Relaxed surfaces of MnReB4 (Pmma)

Miller indices refer to the conventional cell with roughly a = 7.2 Å, b = 2.8 Å, c = 4.9 Å. A slab's termination, or an adsorbate's site, needn't be the most stable one. Unless it was free, the lattice is the bulk crystal's, which may come from another functional.

A (001) slab (32 B, 8 Mn and 8 Re atoms), relaxed in RPBE:
48
Lattice="5.7416 0 0 0 7.2883 0 0 0 22.7805" pbc="T T F"
B 0 3.91 7.424
B 2.871 3.91 7.424
B 0 7.023 7.424
B 2.871 7.023 7.424
Mn 0 1.822 7.473
Mn 2.871 1.822 7.473
B 1.435 0.418 8
B 4.306 0.418 8
B 1.435 3.227 8
B 4.306 3.227 8
Re 1.435 5.466 8.069
Re 4.306 5.466 8.069
Re 1.435 1.822 9.775
Re 4.306 1.822 9.775
B 1.435 4.035 9.763
B 4.306 4.035 9.763
B 1.435 6.898 9.763
B 4.306 6.898 9.763
Mn 0 5.466 10.528
Mn 2.871 5.466 10.528
B 0 0.314 10.578
B 2.871 0.314 10.578
B 0 3.33 10.578
B 2.871 3.33 10.578
B 0 3.958 12.203
B 2.871 3.958 12.203
B 0 6.974 12.203
B 2.871 6.974 12.203
Mn 0 1.822 12.252
Mn 2.871 1.822 12.252
B 1.435 0.391 13.018
B 4.306 0.391 13.018
B 1.435 3.254 13.018
B 4.306 3.254 13.018
Re 1.435 5.466 13.006
Re 4.306 5.466 13.006
Re 1.435 1.822 14.711
Re 4.306 1.822 14.711
B 1.435 4.062 14.78
B 4.306 4.062 14.78
B 1.435 6.871 14.78
B 4.306 6.871 14.78
Mn 0 5.466 15.308
Mn 2.871 5.466 15.308
B 0 0.265 15.357
B 2.871 0.265 15.357
B 0 3.379 15.357
B 2.871 3.379 15.357

A (001) slab with C added as an adsorbate (32 B, 1 C, 8 Mn and 8 Re atoms), relaxed in RPBE with the first 24 atoms held:
49
Lattice="5.7416 0 0 0 7.2883 0 0 0 22.7805" pbc="T T F"
Mn 0 1.822 6.223
Mn 2.871 1.822 6.223
B 0 3.91 6.174
B 2.871 3.91 6.174
B 0 7.023 6.174
B 2.871 7.023 6.174
B 1.435 0.418 6.75
B 4.306 0.418 6.75
B 1.435 3.227 6.75
B 4.306 3.227 6.75
Re 1.435 5.466 6.819
Re 4.306 5.466 6.819
Re 1.435 1.822 8.525
Re 4.306 1.822 8.525
B 1.435 4.035 8.513
B 4.306 4.035 8.513
B 1.435 6.898 8.513
B 4.306 6.898 8.513
B 0 0.314 9.328
B 2.871 0.314 9.328
B 0 3.33 9.328
B 2.871 3.33 9.328
Mn 0 5.466 9.278
Mn 2.871 5.466 9.278
Mn 0 1.822 10.992
Mn 2.871 1.822 10.959
B 0 3.956 10.96
B 2.871 3.964 10.953
B 0 6.976 10.96
B 2.871 6.968 10.953
B 1.44 0.385 11.771
B 4.302 0.384 11.772
B 1.44 3.259 11.771
B 4.302 3.259 11.772
Re 1.419 5.466 11.787
Re 4.323 5.466 11.787
Re 1.501 1.822 13.42
Re 4.241 1.822 13.421
B 1.385 4.05 13.553
B 4.357 4.049 13.553
B 1.386 6.883 13.552
B 4.356 6.883 13.552
B 2.871 0.233 14.056
B 2.871 3.411 14.056
Mn 2.871 5.466 14.05
Mn 0 5.466 14.166
B 0 0.384 14.429
B 0 3.26 14.43
C 0 1.822 14.974

A (001) slab with O added as an adsorbate (32 B, 8 Mn, 1 O and 8 Re atoms), relaxed in RPBE with the first 24 atoms held:
49
Lattice="5.7416 0 0 0 7.2883 0 0 0 22.7805" pbc="T T F"
Mn 0 1.822 6.223
Mn 2.871 1.822 6.223
B 0 3.91 6.174
B 2.871 3.91 6.174
B 0 7.023 6.174
B 2.871 7.023 6.174
B 1.435 0.418 6.75
B 4.306 0.418 6.75
B 1.435 3.227 6.75
B 4.306 3.227 6.75
Re 1.435 5.466 6.819
Re 4.306 5.466 6.819
Re 1.435 1.822 8.525
Re 4.306 1.822 8.525
B 1.435 4.035 8.513
B 4.306 4.035 8.513
B 1.435 6.898 8.513
B 4.306 6.898 8.513
B 0 0.314 9.328
B 2.871 0.314 9.328
B 0 3.33 9.328
B 2.871 3.33 9.328
Mn 0 5.466 9.278
Mn 2.871 5.466 9.278
B 0 6.975 10.949
B 2.871 6.973 10.948
Mn 0 1.821 11.008
Mn 2.871 1.821 11.006
B 0 3.951 10.958
B 2.871 3.955 10.955
B 1.441 0.393 11.776
B 4.301 0.393 11.776
B 1.44 3.249 11.773
B 4.301 3.249 11.772
Re 1.438 5.467 11.755
Re 4.304 5.467 11.755
B 1.457 6.883 13.441
B 4.285 6.883 13.441
Re 1.427 1.825 13.481
Re 4.315 1.825 13.48
B 1.447 4.075 13.541
B 4.295 4.075 13.541
Mn 0 5.477 14.039
B 0 0.235 14.094
B 0 3.375 14.086
B 2.871 3.354 14.12
Mn 2.871 5.479 14.154
B 2.871 0.258 14.437
O 2.87 6.755 15.568

A (001) slab with O added as an adsorbate (32 B, 8 Mn, 1 O and 8 Re atoms), relaxed in RPBE with the first 24 atoms held:
49
Lattice="5.7416 0 0 0 7.2883 0 0 0 22.7805" pbc="T T F"
Mn 0 1.822 6.223
Mn 2.871 1.822 6.223
B 0 3.91 6.174
B 2.871 3.91 6.174
B 0 7.023 6.174
B 2.871 7.023 6.174
B 1.435 0.418 6.75
B 4.306 0.418 6.75
B 1.435 3.227 6.75
B 4.306 3.227 6.75
Re 1.435 5.466 6.819
Re 4.306 5.466 6.819
Re 1.435 1.822 8.525
Re 4.306 1.822 8.525
B 1.435 4.035 8.513
B 4.306 4.035 8.513
B 1.435 6.898 8.513
B 4.306 6.898 8.513
B 0 0.314 9.328
B 2.871 0.314 9.328
B 0 3.33 9.328
B 2.871 3.33 9.328
Mn 0 5.466 9.278
Mn 2.871 5.466 9.278
B 2.886 3.967 10.947
B 5.727 3.967 10.947
B 2.886 6.965 10.947
B 5.727 6.965 10.947
Mn 2.879 1.822 10.989
Mn 5.733 1.822 10.989
B 1.435 0.394 11.715
B 1.435 3.25 11.715
Re 1.435 5.466 11.728
B 4.306 0.392 11.777
B 4.306 3.252 11.778
Re 4.306 5.466 11.785
Re 1.435 1.822 13.434
B 1.435 4.008 13.396
B 1.435 6.924 13.396
Re 4.306 1.822 13.456
B 4.306 4.114 13.616
B 4.306 6.818 13.617
B 0.006 0.289 14.082
B 2.865 0.289 14.082
B 0.006 3.355 14.082
B 2.865 3.355 14.082
Mn 0.188 5.466 14.203
Mn 2.683 5.466 14.203
O 1.435 5.466 15.496
